Relaxed structures from a DFT study of Cl on O's site in amorphous Ga-Zn oxide (Ga:Zn = 1:1)

They can include metastable forms and reference structures, such as a clean host or a free molecule. Learned potentials proposed many of the starting structures, and made any amorphous part.

A periodic cell (ClGa36O89Zn36, charge -1), relaxed in HSE06:
162
Lattice="12.7133 0 0 0 12.7133 0 0 0 12.7133" pbc="T T T"
Zn 3.656 8.965 0.052
Zn 2.621 12.238 0.178
O 2.961 1.522 0.33
Ga 6.918 9.306 0.253
O 9.651 3.579 0.395
Ga 4.51 6.059 0.439
O 5.235 9.864 0.602
O 8.041 10.724 0.56
O 12.511 9.134 0.685
O 0.417 6.544 0.809
Zn 4.942 1.777 0.859
Ga 1.427 2.375 0.933
O 3.014 5.057 0.888
O 7.022 2.49 1.036
O 5.808 12.613 0.985
Zn 12.367 12.351 1.113
Ga 7.699 12.469 1.104
O 7.528 7.945 1.321
O 10.748 11.333 1.371
Ga 6.426 4.136 1.491
O 0.067 1.379 1.617
O 2.981 8.189 1.716
Zn 9.354 8.215 1.711
Zn 9.551 4.837 1.839
Zn 1.15 7.992 1.841
Ga 4.978 11.152 1.906
O 3.158 11.39 1.898
O 10.348 6.589 2.103
O 4.835 3.363 2.167
O 5.142 6.396 2.188
Ga 11.748 9.839 2.285
O 1.789 3.138 2.585
O 7.611 4.901 2.676
Zn 6.982 6.791 2.744
O 0.21 11.161 2.655
Ga 3.166 4.311 2.753
O 8.244 12.699 2.806
Ga 3.805 7.331 3.085
O 10.032 9.493 3.062
Zn 9.824 11.659 3.148
O 12.56 8.284 3.301
O 6.051 10.74 3.309
Ga 1.869 11.338 3.287
Zn 0.633 1.715 3.52
O 9.967 3.904 3.484
Ga 11.49 6.73 3.525
O 2.763 5.92 3.634
O 5.023 0.736 3.739
Ga 5.235 2.519 3.827
O 12.51 5.236 3.783
O 1.872 0.304 3.993
Zn 6.715 12.462 3.993
Ga 11.611 3.717 4.337
Ga 8.323 3.777 4.293
O 4.513 8.428 4.342
O 1.99 9.805 4.346
Zn 6.317 9.206 4.394
O 6.88 2.664 4.532
O 3.92 3.599 4.474
O 7.591 7.643 4.468
Zn 9.495 8.601 4.742
O 10.63 12.262 4.785
Zn 3.527 0.335 4.914
Zn 1.375 5.527 4.905
Zn 10.842 1.382 5.004
O 10.797 7.243 5.162
Zn 0.428 8.86 5.159
Ga 3.495 9.631 5.324
O 9.2 2.386 5.616
O 8.282 4.906 5.747
O 3.873 11.338 5.793
Ga 7.504 6.525 5.985
O 7.032 12.413 5.977
Ga 3.215 3.316 6.124
O 1.542 3.977 6.071
O 0.932 7.043 6.144
Zn 7.466 1.609 6.162
O 11.321 4.472 6.179
O 9.475 9.85 6.171
Zn 11.116 11.076 6.227
O 6.239 9.636 6.321
O 3.625 1.529 6.513
Zn 11.633 6.36 6.648
O 12.655 9.978 6.631
Cl 0.504 0.817 6.707
O 5.691 6.617 6.735
Zn 8.061 10.99 6.754
Zn 5.465 11.478 6.797
Ga 9.769 3.666 6.861
O 3.481 8.585 6.915
Zn 0.06 3.329 7.198
Ga 5.343 8.389 7.307
O 4.428 3.859 7.42
O 8.299 7.108 7.497
Ga 2.167 7.39 7.459
O 11.004 2.37 7.58
Zn 2.424 0.655 7.791
Zn 9.119 8.758 7.841
O 6.841 2.057 7.945
Ga 4.914 5.482 8.003
O 10.697 11.908 8.038
Zn 4.968 2.067 8.065
Zn 0.949 10.319 8.208
O 8.895 4.053 8.427
O 3.125 6.07 8.402
Ga 10.753 0.936 8.646
O 11.653 6.281 8.647
O 8.116 10.301 8.574
O 5.209 11.202 8.691
Zn 7.912 5.74 8.836
O 1.224 8.283 8.772
O 2.117 11.719 8.836
O 1.062 3.658 8.908
O 10.675 8.97 8.981
O 5.629 8.595 9.083
O 3.813 1.046 9.235
Ga 8.06 2.59 9.197
Ga 12.141 7.935 9.282
Ga 10.862 10.735 9.438
O 9.057 1.044 9.491
O 6.018 5.557 9.489
Ga 2.405 4.724 9.582
Ga 6.604 10.172 9.573
Ga 3.789 11.857 9.596
O 12.008 1.008 9.941
O 12.64 10.663 10.012
Ga 10.748 5.381 10.073
Ga 0.148 2.644 10.188
O 9.117 6.235 10.209
O 11.297 3.637 10.389
O 3.73 3.74 10.379
Zn 0.738 12.507 10.436
Zn 5.737 7.313 10.522
Zn 1.974 7.689 10.671
O 6.93 11.659 10.72
Ga 8.566 12.469 10.739
O 1.585 1.599 10.788
O 7.553 3.152 10.848
Ga 3.384 1.955 10.943
O 1.77 5.826 10.921
O 9.934 11.282 10.899
Zn 5.679 3.851 11.006
O 12.58 8.165 11.047
O 7.152 8.692 11.203
Zn 8.854 7.728 11.261
O 3.838 11.892 11.394
O 2.27 9.332 11.525
O 5.145 1.856 11.581
Zn 5.601 12.638 11.666
O 11.228 5.845 11.808
O 4.347 7.293 11.842
Ga 0.542 9.921 11.75
O 0.804 11.717 12.319
O 8.487 0.685 12.369
Ga 8.296 2.553 12.445
Zn 11.352 3.951 12.371
O 0.6 3.638 12.522
O 10.07 8.452 12.546
O 5.899 4.952 12.645
Ga 11.74 7.429 12.574
Zn 9.873 10.449 12.633
Ga 1.419 5.301 12.672
